Relaxed structures from a DFT study of the etch step (*Ge)GeF3 → *GeF + GeF2(g) (GeF2 leaving; once the site has reacted with 2 F2) on Si0.5Ge0.5(100)-(2×1), with one F on each dimer atom

They can include metastable forms and reference structures, such as a clean host or a free molecule. Learned potentials proposed many of the starting structures, and made any amorphous part.

A slab (F10Ge27H16Si28), relaxed in r2SCAN+rVV10 with the first 32 atoms held:
81
Lattice="11.0667 0 0 0 11.0667 0 0 0 25" pbc="T T F"
H 3.598 0.842 6.015
H 9.121 0.841 6.005
H 4.704 1.916 6.021
H 10.257 1.954 6.036
H 0.807 3.582 6.037
H 6.372 3.599 6.016
H 1.93 4.685 6.029
H 7.483 4.721 6.046
H 9.133 6.326 6.044
H 3.584 6.371 6
H 4.724 7.489 6.036
H 10.237 7.505 6.044
H 0.831 9.102 6.049
H 6.342 9.119 6.042
H 1.928 10.234 6.016
H 7.467 10.225 6.018
Ge 2.767 0 6.959
Ge 8.3 0 6.959
Si 0 2.767 6.959
Ge 5.533 2.767 6.959
Ge 2.767 5.533 6.959
Si 8.3 5.533 6.959
Si 0 8.3 6.959
Si 5.533 8.3 6.959
Si 1.383 1.383 8.343
Ge 6.917 1.383 8.343
Si 4.15 4.15 8.343
Ge 9.683 4.15 8.343
Si 1.383 6.917 8.343
Si 6.917 6.917 8.343
Ge 4.15 9.683 8.343
Ge 9.683 9.683 8.343
Si 2.734 2.804 9.634
Si 0.029 5.531 9.703
Ge 5.538 5.535 9.726
Ge 2.751 8.279 9.745
Si 8.267 8.286 9.723
Si 5.548 11.055 9.712
Ge 0.002 0.039 9.765
Ge 8.329 2.742 9.783
Ge 4.076 1.368 10.964
Si 1.422 4.167 11.046
Si 6.913 4.135 11.071
Ge 9.625 6.835 11.084
Si 1.381 9.681 11.075
Si 9.737 1.428 11.213
Ge 4.176 6.934 11.218
Ge 6.93 9.717 11.173
Ge 5.456 2.781 12.34
Si 0.151 2.791 12.449
Ge 11.027 8.32 12.412
Si 2.769 11.034 12.375
Si 8.234 5.406 12.498
Ge 2.728 5.498 12.587
Si 5.577 8.326 12.607
Ge 8.365 0.067 12.664
Si 1.436 1.308 13.783
Si 4.118 9.748 13.835
Ge 6.694 1.423 13.898
Ge 4.186 4.095 13.95
Ge 9.886 4.193 13.864
Si 6.97 6.859 13.86
Ge 1.318 6.98 13.945
Si 9.76 9.662 13.944
F 7.095 2.848 14.883
F 9.541 2.858 14.97
Ge 3.234 2.171 15.114
Ge 8.817 7.782 15.107
Ge 2.244 8.924 15.083
Si 0.487 10.656 15.071
Si 4.95 0.413 15.168
Si 5.496 5.632 15.215
Si 10.592 6.067 15.201
F 4.429 6.693 15.755
F 6.203 5.004 16.478
F 0.163 0.024 16.567
F 5.349 11.052 16.647
F 2.7 2.59 16.718
F 10.941 5.666 16.698
F 8.291 8.193 16.717
F 2.63 8.634 16.754

A slab (F10Ge27H16Si28), relaxed in r2SCAN+rVV10 with the first 32 atoms held:
81
Lattice="11.0667 0 0 0 11.0667 0 0 0 25" pbc="T T F"
H 3.598 0.842 6.015
H 9.121 0.841 6.005
H 4.704 1.916 6.021
H 10.257 1.954 6.036
H 0.807 3.582 6.037
H 6.372 3.599 6.016
H 1.93 4.685 6.029
H 7.483 4.721 6.046
H 9.133 6.326 6.044
H 3.584 6.371 6
H 4.724 7.489 6.036
H 10.237 7.505 6.044
H 0.831 9.102 6.049
H 6.342 9.119 6.042
H 1.928 10.234 6.016
H 7.467 10.225 6.018
Ge 2.767 0 6.959
Ge 8.3 0 6.959
Si 0 2.767 6.959
Ge 5.533 2.767 6.959
Ge 2.767 5.533 6.959
Si 8.3 5.533 6.959
Si 0 8.3 6.959
Si 5.533 8.3 6.959
Si 1.383 1.383 8.343
Ge 6.917 1.383 8.343
Si 4.15 4.15 8.343
Ge 9.683 4.15 8.343
Si 1.383 6.917 8.343
Si 6.917 6.917 8.343
Ge 4.15 9.683 8.343
Ge 9.683 9.683 8.343
Si 5.531 0.008 9.718
Si 2.756 2.79 9.701
Si 0.047 5.516 9.698
Ge 5.532 5.521 9.73
Ge 2.75 8.279 9.743
Si 8.257 8.307 9.655
Ge 0 0.038 9.762
Ge 8.326 2.744 9.783
Ge 9.687 6.955 10.959
Ge 4.194 1.432 11.096
Si 1.354 4.113 11.113
Si 6.952 4.169 11.084
Ge 6.877 9.644 11.095
Si 1.41 9.711 11.071
Si 9.686 1.378 11.208
Ge 4.141 6.899 11.215
Si 8.276 5.625 12.308
Si 2.77 0.009 12.386
Ge 0.009 8.322 12.398
Si 0.011 2.743 12.543
Ge 5.683 2.809 12.558
Ge 2.718 5.442 12.6
Si 5.52 8.317 12.586
Ge 8.318 10.978 12.551
Ge 9.667 4.326 13.74
Si 1.402 1.297 13.824
Si 6.962 6.892 13.803
Si 4.035 9.7 13.827
Ge 1.268 6.897 13.947
Si 9.753 9.627 13.898
Ge 6.828 1.137 14.026
Ge 4.204 4.09 14.001
F 8.256 3.564 14.505
Ge 3.231 2.147 15.13
Ge 8.785 7.791 15.09
Ge 2.18 8.85 15.08
Si 0.45 10.611 15.073
Si 4.892 0.325 15.176
Si 5.555 5.632 15.206
Si 10.499 6.03 15.194
F 7.896 1.321 15.413
F 4.565 6.705 15.849
F 6.342 4.933 16.384
F 0.108 11.028 16.57
F 2.723 2.548 16.746
F 10.855 5.599 16.682
F 8.244 8.226 16.687
F 2.595 8.572 16.746
F 5.239 10.966 16.667

A slab (F10Ge27H16Si28), relaxed in r2SCAN+rVV10 with the first 32 atoms held:
81
Lattice="11.0667 0 0 0 11.0667 0 0 0 25" pbc="T T F"
H 3.598 0.842 6.015
H 9.121 0.841 6.005
H 4.704 1.916 6.021
H 10.257 1.954 6.036
H 0.807 3.582 6.037
H 6.372 3.599 6.016
H 1.93 4.685 6.029
H 7.483 4.721 6.046
H 9.133 6.326 6.044
H 3.584 6.371 6
H 4.724 7.489 6.036
H 10.237 7.505 6.044
H 0.831 9.102 6.049
H 6.342 9.119 6.042
H 1.928 10.234 6.016
H 7.467 10.225 6.018
Ge 2.767 0 6.959
Ge 8.3 0 6.959
Si 0 2.767 6.959
Ge 5.533 2.767 6.959
Ge 2.767 5.533 6.959
Si 8.3 5.533 6.959
Si 0 8.3 6.959
Si 5.533 8.3 6.959
Si 1.383 1.383 8.343
Ge 6.917 1.383 8.343
Si 4.15 4.15 8.343
Ge 9.683 4.15 8.343
Si 1.383 6.917 8.343
Si 6.917 6.917 8.343
Ge 4.15 9.683 8.343
Ge 9.683 9.683 8.343
Si 5.531 0.008 9.719
Si 2.759 2.788 9.699
Si 0.047 5.517 9.697
Ge 5.533 5.521 9.73
Ge 2.749 8.279 9.742
Si 8.256 8.309 9.656
Ge 11.065 0.038 9.762
Ge 8.325 2.744 9.783
Ge 9.685 6.955 10.958
Ge 4.195 1.431 11.098
Si 1.36 4.114 11.106
Si 6.952 4.167 11.085
Ge 6.879 9.648 11.099
Si 1.409 9.711 11.07
Si 9.686 1.38 11.208
Ge 4.141 6.9 11.213
Si 8.276 5.625 12.308
Si 2.77 0.006 12.386
Ge 0.007 8.321 12.397
Si 0.022 2.743 12.533
Ge 5.681 2.81 12.561
Ge 2.717 5.444 12.599
Si 5.52 8.317 12.584
Ge 8.32 10.984 12.559
Ge 9.679 4.322 13.729
Si 1.402 1.296 13.822
Si 6.961 6.893 13.802
Si 4.031 9.693 13.828
Ge 1.26 6.892 13.945
Si 9.754 9.627 13.9
Ge 6.822 1.138 14.033
Ge 4.201 4.093 14.004
F 8.284 3.51 14.469
Ge 3.229 2.146 15.13
Ge 8.783 7.79 15.089
Ge 2.176 8.844 15.077
Si 0.452 10.61 15.071
Si 4.885 0.319 15.177
Si 5.572 5.618 15.209
Si 10.492 6.025 15.198
F 7.851 1.318 15.448
F 4.606 6.678 15.903
F 6.389 4.887 16.348
F 0.114 11.025 16.57
F 2.721 2.545 16.747
F 10.846 5.593 16.685
F 8.24 8.221 16.687
F 2.591 8.558 16.742
F 5.227 10.961 16.669

A slab (F10Ge27H16Si28), relaxed in r2SCAN+rVV10 with the first 32 atoms held:
81
Lattice="11.0667 0 0 0 11.0667 0 0 0 25" pbc="T T F"
H 3.598 0.842 6.015
H 9.121 0.841 6.006
H 4.704 1.916 6.021
H 10.257 1.954 6.036
H 0.807 3.582 6.037
H 6.372 3.599 6.017
H 1.93 4.685 6.029
H 7.483 4.721 6.046
H 9.133 6.326 6.044
H 3.584 6.371 6
H 4.724 7.488 6.036
H 10.237 7.505 6.044
H 0.831 9.102 6.049
H 6.342 9.119 6.042
H 1.928 10.234 6.017
H 7.467 10.225 6.018
Ge 2.767 0 6.959
Ge 8.3 0 6.959
Si 0 2.767 6.959
Ge 5.533 2.767 6.959
Ge 2.767 5.533 6.959
Si 8.3 5.533 6.959
Si 0 8.3 6.959
Si 5.533 8.3 6.959
Si 1.383 1.383 8.343
Ge 6.917 1.383 8.343
Si 4.15 4.15 8.343
Ge 9.683 4.15 8.343
Si 1.383 6.917 8.343
Si 6.917 6.917 8.343
Ge 4.15 9.683 8.343
Ge 9.683 9.683 8.343
Si 5.531 0.007 9.719
Si 2.757 2.789 9.7
Si 0.047 5.516 9.697
Ge 5.533 5.521 9.73
Ge 2.749 8.279 9.743
Si 8.256 8.308 9.656
Ge 11.065 0.038 9.762
Ge 8.325 2.744 9.784
Ge 9.685 6.954 10.96
Ge 4.194 1.431 11.096
Si 1.358 4.114 11.108
Si 6.95 4.167 11.084
Ge 6.878 9.647 11.099
Si 1.409 9.711 11.07
Si 9.686 1.379 11.209
Ge 4.141 6.899 11.214
Si 8.274 5.623 12.309
Si 2.769 0.007 12.385
Ge 0.007 8.321 12.397
Si 0.018 2.744 12.536
Ge 5.68 2.808 12.558
Ge 2.717 5.443 12.599
Si 5.52 8.317 12.585
Ge 8.319 10.983 12.558
Ge 9.674 4.323 13.733
Si 1.401 1.296 13.821
Si 6.961 6.891 13.803
Si 4.031 9.695 13.825
Ge 1.264 6.895 13.945
Si 9.753 9.626 13.899
Ge 6.819 1.136 14.03
Ge 4.201 4.09 14.001
F 8.28 3.528 14.491
Ge 3.228 2.145 15.129
Ge 8.784 7.789 15.09
Ge 2.177 8.846 15.078
Si 0.451 10.61 15.071
Si 4.884 0.319 15.174
Si 5.559 5.626 15.207
Si 10.496 6.026 15.193
F 7.857 1.32 15.439
F 4.578 6.693 15.869
F 6.359 4.913 16.368
F 0.111 11.028 16.568
F 2.718 2.547 16.745
F 10.855 5.591 16.679
F 8.244 8.223 16.688
F 2.596 8.566 16.743
F 5.232 10.961 16.664

A slab (F10Ge27H16Si28), relaxed in r2SCAN+rVV10 with the first 32 atoms held:
81
Lattice="11.0667 0 0 0 11.0667 0 0 0 25" pbc="T T F"
H 3.598 0.842 6.015
H 9.121 0.841 6.006
H 4.704 1.916 6.021
H 10.257 1.954 6.036
H 0.807 3.582 6.037
H 6.372 3.599 6.017
H 1.93 4.685 6.029
H 7.483 4.721 6.046
H 9.133 6.326 6.044
H 3.584 6.371 6
H 4.724 7.488 6.036
H 10.237 7.505 6.044
H 0.831 9.102 6.049
H 6.342 9.119 6.042
H 1.928 10.234 6.017
H 7.467 10.225 6.018
Ge 2.767 0 6.959
Ge 8.3 0 6.959
Si 0 2.767 6.959
Ge 5.533 2.767 6.959
Ge 2.767 5.533 6.959
Si 8.3 5.533 6.959
Si 0 8.3 6.959
Si 5.533 8.3 6.959
Si 1.383 1.383 8.343
Ge 6.917 1.383 8.343
Si 4.15 4.15 8.343
Ge 9.683 4.15 8.343
Si 1.383 6.917 8.343
Si 6.917 6.917 8.343
Ge 4.15 9.683 8.343
Ge 9.683 9.683 8.343
Si 2.734 2.803 9.635
Si 0.029 5.531 9.704
Ge 5.538 5.535 9.726
Ge 2.751 8.279 9.745
Si 8.267 8.286 9.723
Si 5.547 11.055 9.712
Ge 0.001 0.038 9.765
Ge 8.329 2.742 9.783
Ge 4.077 1.369 10.966
Si 1.423 4.168 11.046
Si 6.915 4.137 11.071
Ge 9.625 6.836 11.084
Si 1.381 9.681 11.075
Si 9.736 1.428 11.213
Ge 4.175 6.934 11.218
Ge 6.929 9.717 11.172
Ge 5.458 2.784 12.341
Si 0.152 2.79 12.448
Ge 11.027 8.321 12.412
Si 2.769 11.034 12.376
Si 8.235 5.407 12.498
Ge 2.728 5.498 12.588
Si 5.576 8.325 12.606
Ge 8.364 0.066 12.664
Si 1.437 1.31 13.783
Si 4.115 9.744 13.836
Ge 6.69 1.416 13.896
Ge 9.888 4.193 13.863
Si 6.972 6.862 13.859
Ge 1.316 6.979 13.945
Si 9.761 9.663 13.943
Ge 4.187 4.096 13.951
F 7.086 2.828 14.899
F 9.532 2.858 14.965
Ge 3.234 2.173 15.115
Ge 8.819 7.783 15.109
Ge 2.24 8.923 15.083
Si 0.486 10.658 15.07
Si 4.945 0.409 15.167
Si 5.5 5.634 15.214
Si 10.591 6.065 15.203
F 4.434 6.694 15.759
F 6.21 5.003 16.474
F 0.159 0.028 16.565
F 5.349 11.056 16.647
F 2.699 2.588 16.719
F 10.944 5.663 16.699
F 8.291 8.196 16.718
F 2.626 8.633 16.755
